Relaxed point defects in Sc4C3 (I-43d)

Each is one defect in a periodic cell, named by the atoms that it adds and removes. Nearby atoms may have rearranged, and its site needn't be the most stable one. Unless it was free, the lattice is the bulk crystal's, which may come from another functional.

C in place of one Sc atom (C25Sc31, charge -3), loosely relaxed in r2SCAN+rVV10:
56
Lattice="-7.1827 -7.1827 0 -7.1827 0 -7.1827 0 -7.1827 -7.1827" pbc="T T T"
Sc -9.351 -8.517 -12.922
C -9.684 -10.674 -12.606
Sc -12.372 -12.26 -12.227
C -7.252 -5.3 -11.436
Sc -6.869 -7.493 -11.279
Sc -7.541 -10.403 -11.129
C -12.571 -9.871 -10.784
C -8.994 -8.073 -10.776
Sc -10.434 -10.37 -10.448
Sc -4 -7.56 -10.417
Sc -11.175 -7.502 -10.363
C -10.785 -12.546 -10.047
Sc -8.639 -12.918 -9.373
Sc -5.752 -4.995 -9.364
Sc -8.628 -5.706 -9.335
C -8.042 -10.787 -8.985
C -6.268 -7.181 -9.002
C -8.122 -3.514 -8.91
Sc -5.749 -9.347 -8.607
Sc -8.625 -8.604 -8.622
Sc -12.938 -9.201 -8.528
C -3.563 -8.935 -8.154
C -10.742 -9.015 -8.102
Sc -10.373 -11.181 -7.553
Sc -11.414 -6.857 -7.506
Sc -4.012 -6.814 -7.549
Sc -10.356 -3.91 -7.528
C -5.316 -11.477 -7.154
C -9.067 -6.376 -7.177
C -1.937 -6.132 -7.24
C -5.363 -4.547 -7.176
Sc -7.523 -11.298 -6.855
Sc -6.874 -6.786 -6.868
Sc -7.482 -3.792 -6.783
C -7.186 -8.988 -6.327
C -6.978 -1.608 -6.263
C -5.907 -0.585 -6.24
Sc -5.064 -9.368 -5.767
Sc -9.309 -8.614 -5.776
Sc -4.879 -2.403 -5.689
C -4.44 -7.211 -5.379
C -2.682 -3.58 -5.383
C -12.044 -7.34 -5.318
Sc -9.341 -5.689 -5.064
Sc -2.161 -5.715 -5.039
Sc -5.037 -5.088 -4.991
C -7.213 -5.374 -4.581
Sc -6.821 -7.519 -4.008
Sc -7.551 -10.354 -3.914
C -8.995 -8.044 -3.598
C -5.373 -2.826 -3.551
Sc -3.195 -3.186 -3.203
C -3.567 -5.345 -2.721
Sc -5.717 -4.98 -2.144
C -6.116 -7.134 -2.032
Sc -1.409 -1.314 -1.409

C in place of one Sc atom (C25Sc31, charge -5), loosely relaxed in r2SCAN+rVV10:
56
Lattice="-7.1827 -7.1827 0 -7.1827 0 -7.1827 0 -7.1827 -7.1827" pbc="T T T"
Sc -9.378 -8.636 -12.941
C -9.965 -10.783 -12.584
Sc -12.27 -12.239 -12.271
C -7.354 -5.25 -11.492
Sc -6.965 -7.459 -11.351
Sc -7.551 -10.372 -11.192
C -12.59 -9.871 -10.804
C -9.089 -8.152 -10.778
Sc -10.447 -10.413 -10.459
Sc -11.207 -7.518 -10.409
Sc -4.018 -7.51 -10.438
C -10.8 -12.554 -9.902
Sc -8.659 -12.919 -9.357
Sc -8.632 -5.695 -9.417
Sc -5.792 -5.069 -9.417
C -8.099 -10.787 -9.001
C -6.31 -7.221 -9.04
C -8.114 -3.528 -8.96
Sc -12.953 -9.323 -8.651
Sc -5.756 -9.356 -8.643
Sc -8.645 -8.627 -8.642
C -10.814 -8.974 -8.068
C -3.575 -8.957 -8.098
Sc -11.311 -6.817 -7.56
Sc -4.003 -6.809 -7.563
Sc -10.396 -3.953 -7.565
Sc -10.441 -11.151 -7.544
C -8.923 -6.209 -7.281
C -5.349 -11.525 -7.234
C -1.953 -6.122 -7.218
C -5.401 -4.588 -7.236
Sc -7.524 -11.323 -6.864
Sc -6.84 -6.848 -6.907
Sc -7.545 -4 -6.859
C -7.201 -9.029 -6.373
C -7.302 -1.987 -6.166
Sc -5.063 -9.372 -5.786
Sc -9.326 -8.618 -5.739
Sc -5.081 -2.089 -5.737
C -4.552 -7.19 -5.403
C -11.012 -7.116 -5.44
C -2.801 -3.551 -5.392
C -5.195 -0.01 -5.19
Sc -9.324 -5.743 -5.112
Sc -2.223 -5.696 -5.06
Sc -5.051 -5.014 -5.055
C -7.184 -5.356 -4.495
Sc -6.822 -7.52 -3.973
Sc -7.584 -10.337 -3.939
C -5.385 -2.758 -3.591
C -8.91 -8.155 -3.542
Sc -3.234 -3.173 -3.231
C -3.601 -5.352 -2.751
Sc -5.762 -5.026 -2.189
C -6.138 -7.189 -1.939
Sc -1.383 -1.363 -1.35

C in place of one Sc atom (C25Sc31, charge -2, atomic moments summing to 0.7 μB), loosely relaxed in r2SCAN+rVV10:
56
Lattice="-7.1827 -7.1827 0 -7.1827 0 -7.1827 0 -7.1827 -7.1827" pbc="T T T"
Sc -9.392 -8.554 -12.951
C -9.702 -10.73 -12.574
Sc -12.239 -12.267 -12.235
C -7.171 -5.323 -11.498
Sc -6.819 -7.494 -11.208
Sc -7.542 -10.422 -11.071
C -12.549 -9.805 -10.818
C -8.937 -8.083 -10.795
Sc -10.414 -10.401 -10.443
Sc -11.071 -7.557 -10.412
Sc -3.911 -7.542 -10.366
C -10.793 -12.531 -9.922
Sc -5.789 -5.064 -9.363
Sc -8.655 -12.905 -9.31
Sc -8.639 -5.716 -9.331
C -6.302 -7.18 -8.98
C -7.998 -10.777 -8.95
C -8.059 -3.576 -8.946
Sc -12.822 -9.54 -8.628
Sc -5.739 -9.338 -8.614
Sc -8.572 -8.616 -8.586
C -10.721 -9.003 -8.153
C -3.569 -8.939 -8.091
Sc -10.366 -11.152 -7.493
Sc -11.367 -6.895 -7.498
Sc -3.989 -6.795 -7.523
Sc -10.372 -3.936 -7.523
C -13.612 -7.896 -7.402
C -5.313 -11.509 -7.158
C -8.982 -6.276 -7.177
C -1.981 -6.048 -7.173
C -5.408 -4.406 -7.164
Sc -7.511 -11.301 -6.809
Sc -6.85 -6.824 -6.806
Sc -7.566 -3.875 -6.818
C -7.239 -1.573 -6.605
C -7.204 -8.995 -6.34
Sc -5.079 -9.341 -5.784
Sc -5.027 -2.032 -5.83
Sc -9.337 -8.589 -5.713
C -4.49 -7.169 -5.359
C -11.403 -7.162 -5.306
C -2.707 -3.551 -5.333
Sc -9.331 -5.766 -5.016
Sc -2.149 -5.714 -5.016
Sc -5.028 -5.003 -4.988
C -7.149 -5.405 -4.318
Sc -7.548 -10.365 -3.938
Sc -6.783 -7.554 -3.812
C -8.924 -8.105 -3.558
C -5.407 -2.577 -3.644
Sc -3.255 -3.178 -3.212
C -3.632 -5.367 -2.707
Sc -5.773 -5.043 -2.063
C -6.451 -7.251 -1.51
Sc -1.344 -1.37 -1.364

C in place of one Sc atom (C25Sc31, charge -4, atomic moments summing to 0.7 μB), loosely relaxed in r2SCAN+rVV10:
56
Lattice="-7.1827 -7.1827 0 -7.1827 0 -7.1827 0 -7.1827 -7.1827" pbc="T T T"
Sc -9.371 -8.621 -12.944
C -9.928 -10.77 -12.594
Sc -12.28 -12.23 -12.28
C -5.203 -7.205 -12.348
C -7.34 -5.26 -11.466
Sc -6.978 -7.47 -11.3
Sc -7.561 -10.383 -11.191
C -12.585 -9.875 -10.804
C -9.084 -8.167 -10.784
Sc -10.441 -10.415 -10.47
Sc -11.209 -7.524 -10.422
Sc -4.001 -7.545 -10.392
C -10.806 -12.569 -9.929
Sc -8.667 -12.92 -9.365
Sc -8.624 -5.687 -9.412
Sc -5.789 -5.051 -9.408
C -8.102 -10.79 -9.003
C -6.316 -7.216 -9.043
C -8.116 -3.52 -8.957
Sc -5.768 -9.362 -8.642
Sc -12.951 -9.314 -8.641
Sc -8.65 -8.629 -8.636
C -3.58 -8.944 -8.132
C -10.809 -8.966 -8.041
Sc -11.27 -6.793 -7.609
Sc -4.001 -6.802 -7.552
Sc -10.395 -3.935 -7.569
Sc -10.439 -11.153 -7.544
C -8.947 -6.218 -7.279
C -5.352 -11.514 -7.227
C -1.949 -6.123 -7.221
C -5.396 -4.58 -7.228
Sc -7.534 -11.32 -6.869
Sc -6.846 -6.839 -6.9
Sc -7.546 -3.986 -6.856
C -7.205 -9.022 -6.377
C -7.268 -1.949 -6.204
Sc -5.068 -9.368 -5.786
Sc -9.324 -8.633 -5.751
Sc -5.071 -2.119 -5.726
C -11.06 -7.117 -5.453
C -4.548 -7.194 -5.405
C -2.79 -3.561 -5.389
Sc -9.333 -5.739 -5.112
Sc -2.21 -5.704 -5.06
Sc -5.052 -5.022 -5.049
C -7.195 -5.363 -4.512
Sc -6.828 -7.521 -3.981
Sc -7.581 -10.341 -3.939
C -8.938 -8.138 -3.555
C -5.389 -2.786 -3.589
Sc -3.231 -3.188 -3.225
C -3.6 -5.366 -2.726
Sc -5.768 -5.022 -2.188
C -6.134 -7.187 -1.954
Sc -1.376 -1.35 -1.345

Sc in place of one C atom (C23Sc33, charge +1, atomic moments summing to 1.5 μB), relaxed in r2SCAN+rVV10:
56
Lattice="-7.1827 -7.1827 0 -7.1827 0 -7.1827 0 -7.1827 -7.1827" pbc="T T T"
Sc -9.359 -8.641 -12.915
Sc -12.418 -13.599 -12.722
C -9.777 -10.761 -12.527
Sc -11.954 -11.617 -11.849
C -7.052 -5.408 -11.591
Sc -7.502 -10.466 -11.172
Sc -6.93 -7.674 -11.034
C -12.498 -9.717 -10.816
C -9.029 -8.114 -10.723
Sc -11.2 -7.543 -10.475
Sc -3.985 -7.568 -10.372
Sc -10.251 -10.257 -10.265
C -10.78 -12.499 -9.872
Sc -8.649 -12.913 -9.414
Sc -8.614 -5.75 -9.347
Sc -5.794 -5.103 -9.32
C -7.981 -10.789 -8.97
C -8.028 -3.6 -8.99
C -6.269 -7.236 -8.927
Sc -12.899 -9.396 -8.663
Sc -5.759 -9.39 -8.638
Sc -8.551 -8.625 -8.542
C -10.725 -9.071 -8.078
C -3.618 -9.049 -8.043
Sc -11.067 -6.895 -7.766
Sc -3.968 -6.837 -7.597
Sc -10.381 -11.219 -7.518
Sc -10.44 -4.061 -7.473
C -8.954 -6.279 -7.206
C -1.859 -6.226 -7.243
C -5.394 -4.487 -7.162
Sc -7.016 -14.097 -7.112
C -5.36 -11.959 -7.092
Sc -7.486 -11.191 -6.786
Sc -6.823 -6.792 -6.806
Sc -7.551 -3.931 -6.825
C -7.158 -8.991 -6.29
C -7.136 -1.753 -6.188
Sc -5.006 -9.191 -5.833
Sc -9.329 -8.657 -5.759
Sc -5.002 -2.26 -5.812
C -4.407 -7.143 -5.43
C -2.611 -3.65 -5.362
Sc -9.311 -5.77 -5.041
Sc -2.109 -5.793 -5.039
Sc -5.002 -5.042 -5.024
C -7.151 -5.424 -4.486
Sc -7.547 -10.432 -3.971
Sc -6.853 -7.597 -3.983
C -9.011 -8.109 -3.608
C -5.359 -2.672 -3.613
Sc -3.243 -3.26 -3.224
C -3.6 -5.412 -2.653
Sc -5.763 -5.076 -2.158
C -6.252 -7.237 -1.908
Sc -1.503 -1.505 -1.498

Sc in place of one C atom (C23Sc33, charge +3, atomic moments summing to 1.5 μB), relaxed in r2SCAN+rVV10:
56
Lattice="-7.1827 -7.1827 0 -7.1827 0 -7.1827 0 -7.1827 -7.1827" pbc="T T T"
Sc -14.177 -14.086 -14.241
Sc -9.374 -8.652 -12.915
Sc -12.348 -13.474 -12.54
C -9.766 -10.763 -12.541
Sc -11.856 -11.364 -11.828
C -7.042 -5.442 -11.612
Sc -7.488 -10.487 -11.188
Sc -6.946 -7.721 -11.031
C -12.509 -9.638 -10.828
C -9.045 -8.117 -10.715
Sc -11.209 -7.537 -10.479
Sc -3.964 -7.685 -10.311
Sc -10.157 -10.205 -10.185
C -10.837 -12.583 -10.148
Sc -8.669 -12.946 -9.423
Sc -8.632 -5.767 -9.351
Sc -5.806 -5.134 -9.361
C -8.034 -10.8 -8.984
C -8.023 -3.623 -9.005
C -6.279 -7.251 -8.938
Sc -12.905 -9.412 -8.66
Sc -5.779 -9.403 -8.64
Sc -8.541 -8.595 -8.495
C -10.726 -9.07 -8.054
C -3.629 -9.044 -8.062
Sc -11.101 -6.888 -7.774
Sc -3.986 -6.821 -7.585
Sc -10.368 -11.204 -7.461
Sc -10.438 -4.057 -7.485
C -1.862 -6.223 -7.266
C -8.984 -6.299 -7.204
C -5.378 -4.515 -7.193
C -5.334 -12.02 -7.056
Sc -7.478 -11.202 -6.787
Sc -6.837 -6.768 -6.812
Sc -7.545 -3.941 -6.839
C -7.169 -8.99 -6.329
C -7.164 -1.776 -6.219
Sc -5.028 -9.111 -5.888
Sc -9.327 -8.651 -5.752
Sc -5.029 -2.211 -5.808
C -4.384 -7.12 -5.442
C -2.57 -3.663 -5.352
Sc -9.289 -5.767 -5.027
Sc -2.118 -5.813 -5.043
Sc -5.005 -5.032 -5.03
C -7.146 -5.439 -4.49
Sc -7.574 -10.439 -3.977
Sc -6.852 -7.606 -3.963
C -9.004 -8.146 -3.594
C -5.364 -2.672 -3.62
Sc -3.235 -3.289 -3.226
C -3.616 -5.418 -2.653
Sc -5.782 -5.09 -2.161
C -6.278 -7.239 -1.875
Sc -1.478 -1.52 -1.471

Sc in place of one C atom (C23Sc33, charge +5), loosely relaxed in r2SCAN+rVV10:
56
Lattice="-7.1827 -7.1827 0 -7.1827 0 -7.1827 0 -7.1827 -7.1827" pbc="T T T"
Sc -9.399 -8.652 -12.919
C -9.757 -10.765 -12.557
Sc -12.383 -13.396 -12.5
Sc -11.783 -11.295 -11.792
C -7.051 -5.47 -11.638
Sc -7.481 -10.49 -11.207
Sc -6.983 -7.747 -11.037
C -12.538 -9.607 -10.841
C -9.062 -8.099 -10.713
Sc -11.234 -7.547 -10.503
Sc -3.948 -7.712 -10.287
C -10.875 -12.611 -10.184
Sc -10.101 -10.166 -10.132
Sc -8.697 -12.947 -9.433
Sc -8.652 -5.776 -9.357
Sc -5.823 -5.135 -9.347
C -8.045 -10.796 -8.993
C -8.039 -3.635 -9.021
C -6.319 -7.243 -8.944
Sc -12.91 -9.42 -8.675
Sc -5.791 -9.394 -8.668
Sc -8.521 -8.583 -8.46
C -3.651 -9.044 -8.081
C -10.734 -9.078 -8.044
Sc -11.099 -6.896 -7.805
Sc -4.016 -6.821 -7.58
Sc -10.37 -11.216 -7.456
Sc -10.443 -4.06 -7.494
C -1.888 -6.24 -7.278
C -9.032 -6.314 -7.184
C -5.397 -4.502 -7.183
Sc -7.043 -14.082 -7.056
C -5.341 -12.052 -7.007
Sc -7.496 -11.199 -6.78
Sc -6.849 -6.752 -6.801
Sc -7.563 -3.926 -6.846
C -7.208 -8.988 -6.343
C -7.165 -1.767 -6.207
Sc -5.07 -9.104 -5.913
Sc -5.028 -2.256 -5.839
Sc -9.361 -8.664 -5.748
C -4.419 -7.122 -5.447
C -2.588 -3.677 -5.352
Sc -2.143 -5.821 -5.053
Sc -9.291 -5.768 -5.015
Sc -5.017 -5.05 -5.023
C -7.162 -5.442 -4.489
Sc -7.584 -10.453 -3.986
Sc -6.86 -7.611 -3.957
C -5.361 -2.599 -3.657
C -9.026 -8.128 -3.596
Sc -3.244 -3.3 -3.229
C -3.651 -5.425 -2.613
Sc -5.812 -5.114 -2.14
C -6.286 -7.246 -1.851
Sc -1.483 -1.531 -1.473

Sc in place of one C atom (C23Sc33, charge +7), loosely relaxed in r2SCAN+rVV10:
56
Lattice="-7.1827 -7.1827 0 -7.1827 0 -7.1827 0 -7.1827 -7.1827" pbc="T T T"
Sc -14.15 -13.941 -14.112
Sc -9.32 -8.579 -12.958
C -9.705 -10.715 -12.602
Sc -12.202 -11.768 -11.992
C -7.049 -5.462 -11.719
Sc -7.475 -10.362 -11.166
Sc -6.957 -7.608 -11.036
C -12.513 -9.819 -10.803
C -9.065 -8.145 -10.727
Sc -10.289 -10.367 -10.483
Sc -11.194 -7.591 -10.524
C -10.852 -12.634 -10.288
Sc -3.944 -7.689 -10.004
Sc -8.665 -12.935 -9.387
Sc -8.611 -5.739 -9.317
Sc -5.766 -5.053 -9.322
C -8.001 -10.775 -8.976
C -8.064 -3.59 -8.979
C -6.441 -7.14 -8.91
Sc -12.952 -9.306 -8.629
Sc -5.865 -9.255 -8.623
Sc -8.659 -8.613 -8.572
C -3.656 -8.979 -8.038
Sc -11.112 -6.676 -7.999
C -10.855 -8.904 -7.657
Sc -10.294 -11.177 -7.473
Sc -4.011 -6.779 -7.454
Sc -10.422 -3.98 -7.494
C -1.885 -6.221 -7.233
C -5.333 -4.537 -7.153
C -9.095 -6.354 -7.11
C -5.254 -12.249 -7.031
Sc -7.475 -11.186 -6.789
Sc -6.858 -6.788 -6.795
Sc -7.565 -3.912 -6.814
C -7.096 -9.026 -6.357
C -7.045 -1.713 -6.237
Sc -5.016 -2.585 -5.949
Sc -4.971 -9.217 -5.812
Sc -9.22 -8.691 -5.82
C -4.444 -7.183 -5.394
Sc -11.709 -7.147 -5.437
C -2.524 -3.649 -5.353
Sc -2.14 -5.785 -5.002
Sc -9.217 -5.675 -4.954
Sc -4.973 -5.147 -4.97
C -7.096 -5.342 -4.418
Sc -7.569 -10.448 -3.96
Sc -6.858 -7.578 -3.985
C -9.094 -8.003 -3.672
C -5.272 -2.154 -3.726
Sc -3.243 -3.209 -3.273
C -3.653 -5.394 -2.752
Sc -5.867 -5.11 -2.156
C -6.449 -7.223 -1.869
Sc -1.441 -1.444 -1.469

Sc in place of one C atom (C23Sc33, charge -1, atomic moments summing to 1.4 μB), relaxed in r2SCAN+rVV10:
56
Lattice="-7.1827 -7.1827 0 -7.1827 0 -7.1827 0 -7.1827 -7.1827" pbc="T T T"
Sc -14.185 -14.108 -14.184
Sc -9.37 -8.658 -12.923
Sc -12.31 -13.624 -12.763
C -9.806 -10.773 -12.51
Sc -11.992 -11.672 -11.871
C -7.086 -5.399 -11.671
Sc -7.527 -10.461 -11.177
Sc -6.919 -7.637 -11.068
C -12.53 -9.705 -10.797
C -9.032 -8.099 -10.74
Sc -11.202 -7.565 -10.481
Sc -3.971 -7.556 -10.367
Sc -10.289 -10.293 -10.264
C -10.76 -12.486 -9.811
Sc -8.632 -12.926 -9.373
Sc -8.638 -5.764 -9.343
Sc -5.794 -5.107 -9.341
C -8 -10.783 -8.975
C -8.067 -3.62 -9.005
C -6.297 -7.231 -8.937
Sc -12.931 -9.377 -8.634
Sc -5.765 -9.387 -8.633
Sc -8.566 -8.625 -8.563
C -10.743 -9.064 -8.103
C -3.624 -9.032 -8.047
Sc -11.098 -6.886 -7.772
Sc -3.969 -6.829 -7.584
Sc -10.407 -11.21 -7.521
Sc -10.442 -4.054 -7.457
C -8.96 -6.285 -7.206
C -1.862 -6.22 -7.211
C -5.406 -4.515 -7.177
C -5.371 -11.867 -7.118
Sc -7.5 -11.197 -6.785
Sc -6.833 -6.802 -6.804
Sc -7.569 -3.965 -6.836
C -7.168 -8.995 -6.295
C -7.24 -1.833 -6.293
Sc -5.023 -9.221 -5.818
Sc -9.338 -8.654 -5.755
Sc -5.035 -2.212 -5.814
C -4.447 -7.144 -5.424
C -2.652 -3.638 -5.361
Sc -9.324 -5.771 -5.03
Sc -2.14 -5.782 -5.028
Sc -5.013 -5.025 -5.02
C -7.158 -5.416 -4.482
Sc -7.549 -10.429 -3.967
Sc -6.852 -7.588 -3.969
C -9 -8.122 -3.6
C -5.388 -2.663 -3.615
Sc -3.257 -3.25 -3.224
C -3.625 -5.411 -2.68
Sc -5.779 -5.074 -2.143
C -6.337 -7.218 -1.871
Sc -1.481 -1.506 -1.471

Sc in place of one C atom (C23Sc33, charge -3), relaxed in r2SCAN+rVV10:
56
Lattice="-7.1827 -7.1827 0 -7.1827 0 -7.1827 0 -7.1827 -7.1827" pbc="T T T"
Sc -14.218 -14.163 -14.093
Sc -12.241 -13.622 -12.968
Sc -9.385 -8.69 -12.914
C -9.797 -10.79 -12.478
Sc -12.011 -11.713 -11.893
C -7.08 -5.41 -11.758
Sc -7.526 -10.465 -11.177
Sc -6.864 -7.603 -11.055
C -12.535 -9.714 -10.771
C -9.011 -8.08 -10.746
Sc -11.194 -7.577 -10.49
Sc -3.991 -7.545 -10.404
Sc -10.308 -10.314 -10.261
C -10.762 -12.49 -9.789
Sc -8.627 -12.946 -9.356
Sc -8.643 -5.785 -9.344
Sc -5.773 -5.07 -9.321
C -8.008 -10.796 -8.983
C -8.065 -3.646 -9.021
C -6.261 -7.217 -8.929
Sc -5.734 -9.402 -8.619
Sc -12.933 -9.332 -8.581
Sc -8.561 -8.639 -8.569
C -10.719 -9.076 -8.103
C -3.596 -9.016 -8.041
Sc -11.088 -6.888 -7.77
Sc -3.969 -6.836 -7.582
Sc -10.411 -11.208 -7.507
Sc -10.406 -4.048 -7.445
C -8.927 -6.279 -7.215
C -1.873 -6.197 -7.192
C -5.401 -4.522 -7.167
C -5.349 -11.596 -7.134
Sc -7.503 -11.206 -6.785
Sc -6.817 -6.814 -6.795
Sc -7.574 -4.006 -6.842
C -7.31 -1.898 -6.385
C -7.189 -8.991 -6.301
Sc -5.057 -9.262 -5.827
Sc -9.337 -8.674 -5.751
Sc -5.056 -2.166 -5.834
C -4.473 -7.161 -5.418
C -2.646 -3.641 -5.34
Sc -9.342 -5.793 -5.04
Sc -2.139 -5.793 -5.021
Sc -5.015 -5.018 -4.998
C -7.159 -5.412 -4.485
Sc -7.547 -10.442 -3.967
Sc -6.853 -7.586 -3.944
C -9.005 -8.139 -3.606
C -5.387 -2.607 -3.62
Sc -3.257 -3.251 -3.22
C -3.644 -5.422 -2.678
Sc -5.792 -5.076 -2.081
C -6.424 -7.185 -1.842
Sc -1.465 -1.516 -1.455

Sc in place of one C atom (C23Sc33, charge +2, atomic moments summing to 2.3 μB), relaxed in r2SCAN+rVV10:
56
Lattice="-7.1827 -7.1827 0 -7.1827 0 -7.1827 0 -7.1827 -7.1827" pbc="T T T"
Sc -9.361 -8.647 -12.911
Sc -12.419 -13.591 -12.694
C -9.789 -10.769 -12.528
Sc -11.919 -11.536 -11.826
C -7.046 -5.426 -11.614
Sc -7.492 -10.47 -11.176
Sc -6.938 -7.69 -11.025
C -12.508 -9.708 -10.827
C -9.037 -8.114 -10.716
Sc -11.205 -7.54 -10.482
Sc -3.979 -7.589 -10.34
Sc -10.217 -10.241 -10.233
C -10.787 -12.507 -9.918
Sc -8.651 -12.916 -9.417
Sc -8.62 -5.755 -9.347
Sc -5.802 -5.112 -9.324
C -7.981 -10.79 -8.973
C -8.021 -3.605 -8.996
C -6.274 -7.238 -8.926
Sc -12.904 -9.405 -8.664
Sc -5.766 -9.392 -8.64
Sc -8.546 -8.62 -8.525
C -10.725 -9.074 -8.066
C -3.623 -9.047 -8.045
Sc -11.076 -6.894 -7.791
Sc -3.971 -6.834 -7.59
Sc -10.377 -11.223 -7.506
Sc -10.44 -4.058 -7.48
C -1.865 -6.218 -7.252
C -8.968 -6.28 -7.204
C -5.394 -4.479 -7.165
Sc -7.023 -14.092 -7.114
C -5.341 -11.992 -7.081
Sc -7.478 -11.197 -6.786
Sc -6.829 -6.785 -6.804
Sc -7.549 -3.931 -6.827
C -7.16 -8.991 -6.3
C -7.135 -1.743 -6.177
Sc -5.011 -9.164 -5.852
Sc -9.328 -8.657 -5.759
Sc -4.999 -2.249 -5.815
C -4.406 -7.135 -5.434
C -2.596 -3.654 -5.36
Sc -9.299 -5.778 -5.036
Sc -2.109 -5.799 -5.043
Sc -5.005 -5.038 -5.026
C -7.153 -5.428 -4.49
Sc -7.56 -10.438 -3.979
Sc -6.856 -7.6 -3.981
C -9.011 -8.113 -3.606
C -5.359 -2.674 -3.617
Sc -3.24 -3.264 -3.228
C -3.603 -5.415 -2.653
Sc -5.767 -5.078 -2.164
C -6.255 -7.241 -1.905
Sc -1.5 -1.51 -1.497

Sc in place of one C atom (C23Sc33, charge +4, atomic moments summing to 0.7 μB), relaxed in r2SCAN+rVV10:
56
Lattice="-7.1827 -7.1827 0 -7.1827 0 -7.1827 0 -7.1827 -7.1827" pbc="T T T"
Sc -14.205 -14.11 -14.231
Sc -9.404 -8.663 -12.919
Sc -12.392 -13.391 -12.539
C -9.756 -10.776 -12.549
Sc -11.78 -11.317 -11.775
C -7.075 -5.469 -11.613
Sc -7.489 -10.493 -11.209
Sc -6.98 -7.733 -11.046
C -12.527 -9.615 -10.832
C -9.063 -8.107 -10.713
Sc -11.235 -7.531 -10.482
Sc -3.945 -7.685 -10.303
C -10.857 -12.601 -10.156
Sc -10.108 -10.159 -10.141
Sc -8.685 -12.944 -9.423
Sc -8.657 -5.774 -9.358
Sc -5.828 -5.141 -9.359
C -8.046 -10.787 -8.994
C -8.04 -3.636 -9.018
C -6.309 -7.252 -8.949
Sc -12.916 -9.425 -8.675
Sc -5.784 -9.4 -8.663
Sc -8.533 -8.573 -8.462
C -3.643 -9.044 -8.076
C -10.741 -9.07 -8.033
Sc -11.12 -6.895 -7.757
Sc -4.005 -6.824 -7.582
Sc -10.384 -11.214 -7.457
Sc -10.444 -4.054 -7.495
C -1.881 -6.229 -7.276
C -9.008 -6.307 -7.195
C -5.396 -4.518 -7.193
C -5.345 -11.999 -7.024
Sc -7.498 -11.202 -6.79
Sc -6.845 -6.759 -6.805
Sc -7.569 -3.949 -6.848
C -7.201 -8.988 -6.339
C -7.201 -1.797 -6.232
Sc -5.066 -9.12 -5.903
Sc -5.061 -2.229 -5.846
Sc -9.348 -8.669 -5.743
C -4.412 -7.124 -5.444
C -2.582 -3.677 -5.355
Sc -2.136 -5.824 -5.054
Sc -9.284 -5.781 -5.021
Sc -5.016 -5.037 -5.031
C -7.154 -5.443 -4.482
Sc -7.576 -10.456 -3.983
Sc -6.861 -7.612 -3.958
C -5.368 -2.606 -3.659
C -9.02 -8.143 -3.593
Sc -3.246 -3.291 -3.237
C -3.651 -5.41 -2.621
Sc -5.807 -5.107 -2.142
C -6.285 -7.244 -1.864
Sc -1.484 -1.533 -1.469

Sc in place of one C atom (C23Sc33, charge +6, atomic moments summing to 0.5 μB), loosely relaxed in r2SCAN+rVV10:
56
Lattice="-7.1827 -7.1827 0 -7.1827 0 -7.1827 0 -7.1827 -7.1827" pbc="T T T"
Sc -9.388 -8.627 -12.922
C -9.74 -10.744 -12.572
Sc -12.414 -13.523 -12.439
Sc -11.814 -11.334 -11.864
C -7.055 -5.477 -11.635
Sc -7.481 -10.477 -11.197
Sc -7.024 -7.752 -11.015
C -12.509 -9.633 -10.842
C -9.089 -8.114 -10.703
Sc -11.242 -7.54 -10.494
C -10.902 -12.65 -10.282
Sc -10.147 -10.18 -10.184
Sc -3.945 -7.755 -10.221
Sc -8.706 -12.948 -9.443
Sc -5.815 -5.126 -9.365
Sc -8.648 -5.769 -9.341
C -8.032 -10.804 -8.988
C -8.032 -3.625 -9.005
C -6.342 -7.227 -8.938
Sc -12.907 -9.409 -8.677
Sc -5.815 -9.365 -8.653
Sc -8.561 -8.599 -8.471
C -3.657 -9.032 -8.073
C -10.748 -9.058 -8.007
Sc -11.11 -6.848 -7.825
Sc -4.023 -6.805 -7.564
Sc -10.335 -11.204 -7.454
Sc -10.438 -4.049 -7.503
C -1.901 -6.227 -7.288
C -9.042 -6.338 -7.169
C -5.378 -4.481 -7.184
Sc -7.05 -14.05 -7.079
C -5.319 -12.171 -6.968
Sc -7.477 -11.207 -6.771
Sc -6.86 -6.753 -6.807
Sc -7.549 -3.903 -6.834
C -7.182 -9.003 -6.349
C -7.11 -1.712 -6.174
Sc -5.044 -9.086 -5.895
Sc -4.999 -2.318 -5.867
Sc -9.323 -8.67 -5.758
C -4.399 -7.113 -5.439
C -2.58 -3.671 -5.349
Sc -2.145 -5.814 -5.049
Sc -9.284 -5.741 -5.02
Sc -5.017 -5.063 -5.023
C -7.156 -5.427 -4.474
Sc -7.582 -10.456 -3.978
Sc -6.865 -7.611 -3.967
C -5.345 -2.517 -3.664
C -9.036 -8.132 -3.608
Sc -3.24 -3.296 -3.233
C -3.655 -5.414 -2.61
Sc -5.828 -5.12 -2.146
C -6.309 -7.246 -1.873
Sc -1.477 -1.515 -1.48
